Relaxed point defects in GaAl2N3 (Cmc21)

Each is one defect in a periodic cell, named by the atoms that it adds and removes. Nearby atoms may have rearranged, and its site needn't be the most stable one. Unless it was free, the lattice is the bulk crystal's, which may come from another functional.

Al in place of one N atom (Al33Ga16N47, charge +5, atomic moments summing to 0.4 μB), loosely relaxed in r2SCAN:
96
Lattice="0 -10.8402 0 -9.3912 -5.4201 0 0 -5.4201 -10.1123" pbc="T T T"
Ga -9.386 -19.87 -10.085
Al -1.618 -17.169 -10.105
Al -7.81 -17.126 -10.097
Ga -4.687 -17.132 -10.096
Al -6.273 -14.455 -10.069
Al -3.08 -14.493 -10.104
Al -1.519 -11.74 -10.101
Ga -0.036 -9.086 -10.11
Al -3.13 -9.017 -10.082
Al -6.181 -10.656 -9.244
N -7.654 -11.609 -8.296
N -7.794 -17.118 -8.192
N -6.304 -14.418 -8.171
N -3.118 -14.392 -8.211
N -4.8 -11.69 -8.238
N -1.617 -11.688 -8.215
N -3.057 -8.965 -8.197
N -1.601 -6.263 -8.209
N -4.684 -17.185 -8.13
N -9.373 -14.469 -8.146
N -0.028 -14.457 -8.139
Al -1.62 -15.328 -7.567
Al -3.108 -12.629 -7.591
Al -1.537 -9.927 -7.562
Ga -0.066 -7.232 -7.566
Al -6.265 -17.783 -7.458
Al -7.824 -15.325 -7.529
Ga -4.688 -15.3 -7.525
Al -6.274 -12.709 -7.48
Ga -0.023 -12.599 -7.545
Al -3.105 -7.192 -7.548
Al -8.095 -10.017 -7.412
Ga -4.459 -9.915 -7.414
N -3.112 -12.639 -5.713
N -1.602 -9.938 -5.683
N -6.305 -7.241 -5.65
N -3.078 -7.233 -5.665
N -1.61 -4.513 -5.686
N -7.775 -15.364 -5.615
N -6.302 -12.658 -5.615
N -9.373 -12.571 -5.642
N -0.012 -12.584 -5.602
N -7.787 -9.936 -5.642
N -4.692 -9.861 -5.573
N -4.707 -15.298 -5.542
Al -3.11 -14.414 -5.052
Al -1.59 -11.711 -5.051
Al -1.563 -6.283 -5.052
Al -7.847 -17.153 -5.017
Al -6.276 -14.434 -4.981
Al -7.831 -11.721 -5.014
Ga -4.674 -11.741 -5.015
Al -6.276 -9.009 -5.007
Al -3.082 -8.998 -5.013
Ga -0.014 -9.02 -5.037
Ga -4.664 -6.338 -5.022
Ga -0.038 -3.589 -5.006
N -7.817 -11.663 -3.158
N -1.625 -11.705 -3.162
N -1.583 -6.28 -3.167
N -4.663 -11.731 -3.095
N -0.007 -9.056 -3.068
N -6.303 -8.993 -3.128
N -3.071 -9.011 -3.148
N -7.799 -6.32 -3.117
N -0.012 -3.651 -3.076
N -3.075 -3.563 -3.142
N -4.675 -6.394 -3.037
N -6.302 -14.387 -2.929
Al -7.899 -15.412 -2.577
Al -6.267 -12.442 -2.592
Al -3.044 -7.257 -2.57
Ga -4.593 -4.552 -2.63
Ga -0.067 -1.811 -2.558
Ga -9.387 -12.61 -2.506
Al -3.122 -12.624 -2.507
Al -7.832 -9.901 -2.5
Ga -4.677 -9.876 -2.503
Al -1.577 -9.944 -2.514
Al -6.277 -7.237 -2.519
Al -1.566 -4.522 -2.513
Al -6.252 -14.311 -0.922
N -6.29 -12.545 -0.681
N -2.957 -7.322 -0.671
N -3.133 -12.678 -0.613
N -1.563 -9.983 -0.615
N -7.793 -9.93 -0.605
N -6.299 -7.199 -0.576
N -1.652 -4.561 -0.619
N -0.102 -1.821 -0.59
N -7.688 -15.43 -0.535
N -9.346 -12.609 -0.548
N -4.688 -9.852 -0.544
N -4.786 -4.524 -0.438
Ga -4.514 -6.514 -0.199
Al -7.972 -6.445 -0.131

Al in place of one N atom (Al33Ga16N47, charge -1, atomic moments summing to 0.5 μB), loosely relaxed in r2SCAN:
96
Lattice="0 -10.8402 0 -9.3912 -5.4201 0 0 -5.4201 -10.1123" pbc="T T T"
Ga -4.709 -17.187 -10.096
Al -3.107 -14.472 -10.107
Ga -4.684 -11.767 -10.096
Al -6.287 -9.052 -10.106
Al -9.389 -19.846 -8.173
N -7.724 -17.009 -8.233
N -3.15 -14.465 -8.203
N -6.285 -14.43 -8.231
N -7.703 -11.824 -8.226
N -1.677 -11.583 -8.234
N -6.245 -9.046 -8.203
N -3.11 -9.005 -8.23
N -1.688 -6.4 -8.226
N -4.729 -17.233 -8.137
N -4.666 -11.813 -8.137
N -0.001 -9.04 -8.144
Al -6.323 -18.091 -7.584
Ga -4.75 -15.376 -7.581
Al -7.803 -15.293 -7.586
Al -6.207 -12.706 -7.585
Al -3.071 -12.67 -7.585
Ga -4.645 -9.956 -7.581
Al -1.592 -9.869 -7.586
Al -3.186 -7.283 -7.585
Ga 0 -7.16 -7.588
Ga -0.008 -12.345 -7.489
Al -1.819 -15.56 -7.435
Al -7.576 -10.144 -7.432
N -7.773 -15.36 -5.686
N -6.282 -12.684 -5.693
N -3.082 -12.681 -5.682
N -1.618 -9.94 -5.686
N -6.31 -7.261 -5.682
N -3.108 -7.262 -5.694
N -4.71 -15.321 -5.618
N -7.687 -10.016 -5.57
N -4.681 -9.901 -5.618
N 0 -7.166 -5.61
N -1.7 -4.593 -5.575
N 0 -12.497 -5.509
Ga -9.389 -9.038 -5.213
Al -6.261 -14.444 -5.056
Al -3.13 -9.023 -5.056
Ga 0 -9.044 -5.069
Al -7.796 -17.139 -5.033
Al -3.158 -14.441 -5.008
Al -7.791 -11.775 -5.014
Ga -4.688 -11.759 -5.045
Al -1.596 -11.719 -5.033
Al -6.232 -9.022 -5.007
Al -1.599 -6.352 -5.016
Ga -4.704 -6.339 -5.045
N -6.287 -14.413 -3.181
N -7.759 -11.727 -3.153
N -1.634 -11.727 -3.163
N -3.106 -8.993 -3.182
N -7.758 -6.306 -3.162
N -1.633 -6.306 -3.154
N -0.001 -3.658 -3.156
N -4.7 -11.784 -3.083
N -0.001 -9.082 -3.11
N -6.281 -8.994 -3.13
N -4.693 -6.364 -3.084
N -3.11 -3.575 -3.131
Al -7.788 -15.372 -2.585
Al -1.605 -9.953 -2.587
Al -7.823 -9.931 -2.561
Ga -0.001 -7.182 -2.578
Al -1.568 -4.511 -2.561
Ga -0.001 -1.799 -2.569
Al -6.267 -12.657 -2.508
Al -3.13 -12.646 -2.506
Ga -4.688 -9.923 -2.506
Al -6.262 -7.225 -2.506
Al -3.125 -7.236 -2.509
Ga -4.704 -4.503 -2.506
N -1.688 -10.007 -0.751
N -7.708 -15.424 -0.749
N -7.787 -9.941 -0.658
N -0.001 -7.1 -0.685
N -1.606 -4.521 -0.658
N -6.314 -12.686 -0.616
N -3.107 -12.678 -0.626
N -4.701 -9.902 -0.556
N -6.286 -7.257 -0.626
N -3.079 -7.266 -0.617
N -4.692 -4.482 -0.555
N -0.001 -1.743 -0.581
Ga -0.005 -9.052 -0.272
Al -7.834 -11.724 -0.01
Al -1.587 -11.728 -0.014
Al -6.274 -9.031 -0.01
Al -7.805 -6.307 -0.013
Al -1.56 -6.303 -0.009
Al -3.119 -3.611 -0.009
Ga -0.001 -3.609 -0.008

Al in place of one N atom (Al33Ga16N47, charge -3, atomic moments summing to 0.4 μB), loosely relaxed in r2SCAN:
96
Lattice="0 -10.8402 0 -9.3912 -5.4201 0 0 -5.4201 -10.1123" pbc="T T T"
Ga -4.688 -17.177 -10.103
Al -6.285 -14.451 -10.109
Al -3.102 -14.465 -10.077
Ga -4.701 -11.762 -10.099
Al -6.277 -9.041 -10.09
Ga -0.002 -14.428 -9.923
Al -0.092 -5.368 -8.388
N -7.703 -17.115 -8.251
N -7.869 -11.911 -8.263
N -1.699 -11.661 -8.265
N -1.508 -6.635 -8.338
N -9.38 -14.673 -8.199
N -6.323 -14.437 -8.214
N -3.21 -14.381 -8.19
N -6.2 -8.983 -8.198
N -3.091 -9.026 -8.218
N -4.653 -17.2 -8.142
N -4.744 -11.777 -8.14
Ga 0.001 -12.956 -7.653
Al -6.248 -18.048 -7.593
Al -7.797 -15.426 -7.602
Ga -4.719 -15.34 -7.575
Al -6.308 -12.66 -7.606
Al -3.142 -12.604 -7.595
Al -1.593 -9.986 -7.609
Ga -4.675 -9.925 -7.576
Al -3.083 -7.25 -7.618
Ga -9.369 -12.949 -7.495
Al -7.819 -9.512 -7.389
Al -1.572 -14.8 -7.335
N -7.775 -15.362 -5.701
N -6.303 -12.667 -5.707
N -3.114 -12.651 -5.679
N -1.611 -9.94 -5.705
N -6.271 -7.237 -5.682
N -3.079 -7.241 -5.715
N -4.721 -15.299 -5.607
N -9.389 -12.628 -5.591
N -4.669 -9.875 -5.611
N -9.377 -17.922 -5.461
N -7.675 -9.952 -5.55
N -1.71 -4.511 -5.522
Al -7.793 -17.138 -5.055
Al -6.281 -14.43 -5.069
Al -7.799 -11.73 -5.062
Ga -4.715 -11.731 -5.051
Al -1.58 -11.721 -5.064
Ga -9.378 -9.001 -5.14
Al -3.106 -9.007 -5.073
Ga -4.672 -6.317 -5.052
Al -1.586 -6.298 -5.069
Ga -9.39 -14.508 -5.02
Al -3.188 -14.41 -4.986
Al -6.208 -8.995 -4.993
N -6.294 -14.401 -3.191
N -7.769 -11.73 -3.178
N -1.645 -11.713 -3.173
N -3.094 -8.984 -3.194
N -7.736 -6.282 -3.169
N -1.62 -6.31 -3.18
N -4.708 -11.767 -3.089
N -9.385 -9.108 -3.141
N -0.001 -9.094 -3.098
N -6.272 -8.981 -3.121
N -4.683 -6.353 -3.088
N -3.125 -3.562 -3.119
Ga -9.381 -7.228 -2.651
Al -7.81 -9.945 -2.563
Al -1.577 -4.521 -2.574
Al -7.795 -15.352 -2.539
Al -6.273 -12.647 -2.518
Al -3.138 -12.633 -2.516
Ga -4.673 -9.906 -2.495
Al -1.595 -9.941 -2.541
Al -6.256 -7.211 -2.503
Al -3.114 -7.229 -2.519
Ga 0 -7.212 -2.539
Ga -4.716 -4.491 -2.497
N -7.675 -15.395 -0.724
N -7.762 -9.978 -0.67
N -1.725 -10.006 -0.726
N -9.377 -7.269 -0.712
N -1.623 -4.551 -0.678
N -6.285 -12.682 -0.636
N -3.108 -12.691 -0.645
N -6.303 -7.255 -0.625
N -3.102 -7.266 -0.636
N 0.001 -7.13 -0.64
N -4.685 -4.479 -0.551
N -4.707 -9.89 -0.547
Al -1.534 -11.778 -0.113
Ga -9.389 -9.086 -0.062
Al -7.872 -6.307 -0.074
Al -7.817 -11.755 0
Al -1.574 -6.33 -0.002
Al -3.108 -3.619 0.001
